Relaxed structures from a DFT study of Au on Hf's site in HfZrO4 (P-1)

They can include metastable forms and reference structures, such as a clean host or a free molecule. Learned potentials proposed many of the starting structures, and made any amorphous part.

A periodic cell (AuHf11O48Zr12, charge +1), relaxed in DD-RSH-CAM:
72
Lattice="-6.0065 5.1987 -5.2178 -6.0416 -5.2094 -5.2139 -3.3502 0.0228 10.493" pbc="T T T"
O -8.609 -0.869 -7.123
Zr -10.323 0.236 -6.704
Hf -7.422 -2.357 -6.346
Hf -7.373 2.791 -6.296
O -9.066 1.686 -5.982
O -10.953 -1.273 -5.321
O -6.233 1.217 -5.109
O -6.197 -3.863 -5.002
O -11.357 1.277 -5.003
O -8.13 -1.674 -4.503
O -8.104 3.49 -4.44
Hf -9.829 -2.817 -4.106
Hf -9.775 2.371 -4.104
Zr -6.916 -0.263 -3.677
Zr -12.06 -0.225 -3.662
O -8.591 0.881 -3.355
O -5.369 -1.581 -2.829
O -10.489 -1.349 -2.704
O -5.359 3.781 -2.718
O -5.786 1.251 -2.465
O -10.897 1.337 -2.429
O -5.991 -4.095 -2.246
O -12.803 -0.894 -1.782
O -7.63 -0.939 -1.829
O -2.524 -0.903 -1.835
O -7.72 4.222 -1.827
Zr -14.516 0.156 -1.47
Zr -9.333 0.203 -1.485
Zr -4.205 0.201 -1.493
Hf -6.48 -2.47 -1.068
Hf -6.462 2.794 -1.068
O -3.024 1.697 -0.784
O -8.215 -3.506 -0.707
O -8.152 1.672 -0.725
O -4.925 -1.279 -0.149
O -10.055 -1.25 -0.076
O -10.483 1.294 0.155
O -5.327 1.274 0.153
O -12.388 -1.678 0.819
O -7.239 -1.701 0.806
O -7.224 3.515 0.797
Hf -8.933 -2.796 1.149
Hf -8.918 2.396 1.126
Zr -11.202 -0.176 1.526
Zr -6.028 -0.231 1.519
Zr -0.883 -0.218 1.586
O -12.998 1.039 1.819
O -7.741 -4.279 1.919
O -7.707 0.919 1.867
O -2.586 0.922 1.856
O -9.644 -1.313 2.524
O -4.466 -1.339 2.491
O -9.562 3.889 2.538
O -10.07 -3.864 2.83
O -4.9 1.345 2.773
O -10.037 1.366 2.761
O -6.772 -0.913 3.413
Zr -3.331 0.239 3.724
Zr -8.435 0.26 3.703
Hf -5.498 -2.358 4.116
Hf -5.556 2.823 4.173
O -7.259 -3.497 4.483
O -7.269 1.725 4.479
O -9.058 -1.296 5.123
O -4.043 -1.25 5.137
O -9.157 3.951 5.157
O -4.471 1.304 5.412
O -6.294 -1.71 6.036
Au -7.974 -2.692 6.094
Hf -8.035 2.381 6.358
Zr -5.124 -0.161 6.814
O -6.836 0.898 7.1

A periodic cell (AuHf11O48Zr12, net moment 1 μB), relaxed in DD-RSH-CAM:
72
Lattice="-6.0065 5.1987 -5.2178 -6.0416 -5.2094 -5.2139 -3.3502 0.0228 10.493" pbc="T T T"
O -8.593 -0.922 -7.09
Zr -10.285 0.225 -6.712
Hf -7.406 -2.367 -6.324
Hf -7.362 2.809 -6.286
O -9.05 1.689 -5.971
O -10.959 -1.286 -5.322
O -6.244 1.311 -5.083
O -6.209 -3.843 -5.022
O -11.352 1.274 -5.004
O -8.166 -1.696 -4.464
O -8.106 3.516 -4.437
Hf -9.841 -2.831 -4.109
Hf -9.779 2.379 -4.106
Zr -6.925 -0.256 -3.711
Zr -12.06 -0.226 -3.663
O -8.6 0.889 -3.362
O -5.375 -1.525 -2.835
O -10.501 -1.35 -2.712
O -5.359 3.785 -2.717
O -5.788 1.265 -2.466
O -10.902 1.339 -2.427
O -5.96 -4.08 -2.26
O -12.807 -0.894 -1.781
O -7.638 -0.934 -1.833
O -2.527 -0.902 -1.834
O -7.707 4.233 -1.828
Zr -14.509 0.19 -1.456
Zr -9.335 0.2 -1.489
Zr -4.218 0.193 -1.506
Hf -6.469 -2.458 -1.091
Hf -6.462 2.794 -1.075
O -3.038 1.677 -0.77
O -8.201 -3.512 -0.722
O -8.158 1.68 -0.736
O -10.044 -1.271 -0.106
O -4.921 -1.285 -0.147
O -10.473 1.28 0.161
O -5.351 1.259 0.151
O -12.361 -1.712 0.815
O -7.233 -1.708 0.794
O -7.226 3.512 0.797
Hf -8.932 -2.801 1.135
Hf -8.922 2.392 1.126
Zr -11.19 -0.205 1.543
Zr -6.044 -0.236 1.529
Zr -0.864 -0.192 1.575
O -7.717 0.909 1.85
O -7.738 -4.278 1.912
O -12.902 0.867 1.899
O -2.586 0.916 1.86
O -9.625 -1.333 2.494
O -4.473 -1.341 2.497
O -9.56 3.886 2.543
O -10.062 -3.865 2.82
O -4.907 1.338 2.77
O -10.037 1.368 2.775
O -6.789 -0.918 3.426
Zr -3.328 0.234 3.72
Zr -8.47 0.269 3.716
Hf -5.51 -2.359 4.133
Hf -5.563 2.82 4.164
O -7.236 -3.514 4.506
O -7.276 1.724 4.477
O -9.26 -1.132 5.05
O -4.018 -1.256 5.131
O -9.143 3.983 5.162
O -4.464 1.288 5.403
O -6.263 -1.714 6.047
Au -7.955 -2.679 6.115
Hf -8.028 2.389 6.367
Zr -5.122 -0.173 6.814
O -6.837 0.893 7.094

A periodic cell (AuHf11O48Zr12, charge -1), relaxed in DD-RSH-CAM:
72
Lattice="-6.0065 5.1987 -5.2178 -6.0416 -5.2094 -5.2139 -3.3502 0.0228 10.493" pbc="T T T"
O -8.536 -0.93 -7.042
Zr -10.194 0.144 -6.688
Hf -7.299 -2.424 -6.251
Hf -7.326 2.829 -6.291
O -9.03 1.689 -5.992
O -10.942 -1.272 -5.316
O -6.45 -4.05 -5.216
O -11.357 1.271 -5.053
O -6.242 1.347 -5.066
O -8.146 -1.705 -4.402
O -8.096 3.52 -4.432
Hf -9.829 -2.818 -4.099
Hf -9.813 2.4 -4.111
Zr -12.073 -0.217 -3.657
Zr -6.933 -0.205 -3.746
Au -4.362 -2.76 -3.392
O -8.618 0.918 -3.378
O -10.484 -1.34 -2.707
O -5.381 -1.214 -2.704
O -5.334 3.89 -2.711
O -10.92 1.35 -2.454
O -5.784 1.382 -2.462
O -5.757 -3.806 -2.432
O -12.791 -0.908 -1.786
O -7.665 -0.876 -1.803
O -2.53 -0.871 -1.798
O -7.637 4.341 -1.799
Zr -9.364 0.234 -1.499
Zr -4.218 0.273 -1.486
Zr -14.493 0.271 -1.431
Hf -6.473 2.836 -1.074
Hf -6.502 -2.342 -1.019
O -8.177 -3.478 -0.768
O -8.182 1.737 -0.767
O -3.073 1.765 -0.776
O -10.025 -1.275 -0.101
O -4.91 -1.252 -0.099
O -10.471 1.252 0.164
O -5.367 1.281 0.161
O -12.308 -1.746 0.842
O -7.217 -1.711 0.839
O -7.211 3.488 0.811
Hf -8.94 -2.833 1.122
Hf -8.934 2.403 1.125
Zr -0.873 -0.176 1.473
Zr -11.105 -0.256 1.561
Zr -6.031 -0.198 1.576
O -7.778 -4.355 1.8
O -12.867 0.734 1.81
O -7.736 0.904 1.847
O -2.602 0.904 1.847
O -9.562 -1.351 2.51
O -4.466 -1.335 2.516
O -9.588 3.858 2.548
O -10.057 -3.841 2.73
O -4.909 1.348 2.765
O -10.048 1.352 2.787
O -6.759 -0.844 3.473
Zr -3.343 0.21 3.727
Zr -8.484 0.248 3.764
Hf -5.662 -2.421 4.194
Hf -5.571 2.825 4.163
O -7.286 -3.501 4.3
O -7.276 1.73 4.494
O -9.302 -1.088 5.079
O -4.046 -1.258 5.156
O -9.088 3.933 5.171
O -4.449 1.272 5.361
O -6.274 -1.792 6.159
Hf -8.016 2.429 6.378
Zr -5.116 -0.188 6.811
O -6.836 0.903 7.098

A periodic cell (AuHf11O48Zr12, charge -2, net moment 1 μB), relaxed in DD-RSH-CAM:
72
Lattice="-6.0065 5.1987 -5.2178 -6.0416 -5.2094 -5.2139 -3.3502 0.0228 10.493" pbc="T T T"
O -8.523 -0.929 -7.009
Zr -10.21 0.175 -6.722
Hf -7.326 2.839 -6.281
Hf -7.3 -2.416 -6.245
O -9.032 1.704 -5.994
O -10.941 -1.263 -5.32
O -6.443 -4.049 -5.221
O -6.245 1.343 -5.062
O -11.349 1.283 -5.04
O -8.138 -1.722 -4.385
O -8.087 3.521 -4.425
Hf -9.827 -2.819 -4.106
Hf -9.8 2.403 -4.109
Zr -12.063 -0.212 -3.661
Zr -6.931 -0.215 -3.713
Au -4.398 -2.723 -3.521
O -8.611 0.919 -3.367
O -10.49 -1.345 -2.71
O -5.332 3.865 -2.71
O -5.455 -1.173 -2.604
O -10.91 1.344 -2.46
O -5.792 1.393 -2.461
O -5.88 -3.907 -2.372
O -12.782 -0.897 -1.776
O -7.725 -0.908 -1.79
O -2.524 -0.869 -1.802
O -7.648 4.315 -1.802
Zr -9.371 0.232 -1.487
Zr -4.228 0.252 -1.49
Zr -14.484 0.282 -1.431
Hf -6.466 2.839 -1.073
Hf -6.489 -2.364 -1.041
O -8.195 -3.475 -0.763
O -8.17 1.724 -0.759
O -3.074 1.766 -0.78
O -10.038 -1.275 -0.096
O -4.901 -1.258 -0.078
O -10.474 1.264 0.171
O -5.366 1.276 0.156
O -7.216 -1.718 0.835
O -7.192 3.476 0.826
O -12.298 -1.787 0.853
Hf -8.94 -2.824 1.121
Hf -8.931 2.408 1.121
Zr -0.847 -0.153 1.496
Zr -11.136 -0.252 1.577
Zr -6.036 -0.202 1.566
O -7.779 -4.361 1.79
O -12.881 0.646 1.832
O -7.742 0.901 1.842
O -2.611 0.894 1.836
O -9.556 -1.343 2.521
O -4.472 -1.338 2.52
O -9.58 3.865 2.549
O -10.041 -3.821 2.736
O -4.913 1.348 2.762
O -10.047 1.362 2.791
O -6.765 -0.837 3.45
Zr -3.328 0.215 3.725
Zr -8.492 0.247 3.764
Hf -5.639 -2.391 4.183
Hf -5.573 2.821 4.165
O -7.268 -3.486 4.273
O -7.284 1.733 4.481
O -3.947 -1.251 5.13
O -9.295 -1.087 5.093
O -9.078 3.94 5.174
O -4.457 1.274 5.361
O -6.184 -1.692 6.052
Hf -8.021 2.421 6.38
Zr -5.106 -0.184 6.794
O -6.85 0.891 7.099

A periodic cell (AuHf11O48Zr12, charge -3), relaxed in DD-RSH-CAM:
72
Lattice="-6.0065 5.1987 -5.2178 -6.0416 -5.2094 -5.2139 -3.3502 0.0228 10.493" pbc="T T T"
O -8.571 -0.981 -7.015
Zr -10.266 0.206 -6.69
Hf -7.32 2.831 -6.262
Hf -7.335 -2.426 -6.238
O -9.026 1.701 -5.958
O -10.968 -1.275 -5.298
O -6.427 -4.05 -5.213
O -11.333 1.287 -5.008
O -6.222 1.33 -5.03
O -8.15 -1.732 -4.372
O -8.067 3.519 -4.407
Hf -9.827 -2.834 -4.088
Hf -9.766 2.394 -4.081
Zr -6.885 -0.268 -3.678
Zr -12.072 -0.219 -3.66
O -8.585 0.905 -3.348
O -10.509 -1.346 -2.702
O -5.345 3.844 -2.697
O -5.429 -1.215 -2.562
O -10.891 1.36 -2.442
O -5.81 1.372 -2.448
O -5.933 -4.009 -2.29
O -7.758 -0.964 -1.825
O -12.817 -0.936 -1.808
O -2.509 -0.846 -1.777
O -7.698 4.256 -1.796
Zr -9.363 0.22 -1.484
Zr -4.251 0.23 -1.486
Zr -14.498 0.279 -1.43
Hf -6.45 -2.391 -1.106
Hf -6.477 2.825 -1.065
O -8.198 -3.497 -0.771
O -8.159 1.681 -0.73
O -3.07 1.728 -0.708
O -10.049 -1.29 -0.102
O -4.878 -1.279 -0.05
O -5.376 1.271 0.15
O -10.46 1.236 0.2
O -7.24 -1.689 0.728
O -12.339 -1.72 0.813
O -7.221 3.491 0.816
Hf -8.923 -2.809 1.101
Hf -8.937 2.382 1.149
Zr -6.044 -0.232 1.515
Zr -0.819 -0.121 1.528
Zr -11.155 -0.269 1.611
O -7.777 -4.35 1.784
O -7.711 0.926 1.867
O -2.608 0.886 1.87
O -12.903 0.672 1.956
O -9.585 -1.346 2.502
O -4.476 -1.324 2.538
O -9.598 3.852 2.555
O -10.032 -3.815 2.742
O -10.014 1.331 2.841
O -4.918 1.333 2.774
O -6.876 -1.002 3.217
Zr -3.328 0.207 3.743
Zr -8.443 0.203 3.792
O -7.216 -3.549 4.245
Hf -5.654 -2.33 4.153
Hf -5.578 2.823 4.161
O -7.254 1.69 4.511
O -9.337 -1.104 5.081
O -4.001 -1.306 5.173
O -9.068 3.939 5.176
O -4.442 1.282 5.374
O -6.489 -0.951 5.612
Hf -8.03 2.419 6.402
Au -6.909 -2.603 6.692
Zr -5.121 -0.133 6.817
O -6.789 1.046 7.232
